Relaxed crystal structures

SrBeS2 (I-42d), relaxed in r2SCAN:
{"group": "I-42d", "cell": {"a": 6.542, "c": 7.569}, "sites": [["Sr", "4a", 0, 0, 0], ["Be", "4b", 0, 0, 0.5], ["S", "8d", 0.3485, 0.25, 0.125]]}

LiBS2 (Pna21), relaxed in r2SCAN:
{"group": "Pna2_1", "cell": {"a": 5.655, "b": 7.559, "c": 5.582}, "sites": [["Li", "4a", 0.0706, 0.62, 0.988], ["B", "4a", 0.0577, 0.1254, 0.0008], ["S", "4a", 0.0343, 0.0928, 0.3487], ["S", "4a", 0.1123, 0.663, 0.4093]]}

CsAcS2 (P63/mmc), relaxed in r2SCAN:
{"group": "P6_3/mmc", "cell": {"a": 4.473, "c": 16.246}, "sites": [["Cs", "2d", "1/3", "2/3", 0.75], ["Ac", "2a", 0, 0, 0], ["S", "4f", "1/3", "2/3", 0.0966]]}

CsScS2 (I-42d), relaxed in r2SCAN:
{"group": "I-42d", "cell": {"a": 7.468, "c": 9.702}, "sites": [["Cs", "4a", 0, 0, 0], ["Sc", "4b", 0, 0, 0.5], ["S", "8d", 0.3679, 0.25, 0.125]]}

NaAcS2 (R-3m), relaxed in r2SCAN:
{"group": "R-3m", "cell": {"a": 4.363, "c": 20.001}, "sites": [["Na", "3a", 0, 0, 0], ["Ac", "3b", 0, 0, 0.5], ["S", "6c", 0, 0, 0.2476]]}

CsScS2 (P3121), relaxed in r2SCAN:
{"group": "P3_121", "cell": {"a": 7.508, "c": 8.601}, "sites": [["Cs", "3b", 0.359, 0, "5/6"], ["Sc", "3a", 0.4578, 0, "1/3"], ["S", "6c", 0.4322, 0.2699, 0.1945]]}

CsScS2 (C2/c), relaxed in r2SCAN:
{"group": "C2/c", "cell": {"a": 11.354, "b": 11.354, "c": 16.416, "beta": 99.94}, "sites": [["Cs", "8f", 0.4654, 0.1876, 0.113], ["Cs", "8f", 0.2146, 0.0615, 0.6065], ["Sc", "8f", 0.3984, 0.1888, 0.8376], ["Sc", "8f", 0.1452, 0.0644, 0.3376], ["S", "4e", 0, 0.9409, 0.25], ["S", "4e", 0, 0.4348, 0.25], ["S", "8f", 0.2069, 0.4376, 0.0773], ["S", "8f", 0.247, 0.188, 0.2503], ["S", "8f", 0.4563, 0.3123, 0.5732]]}
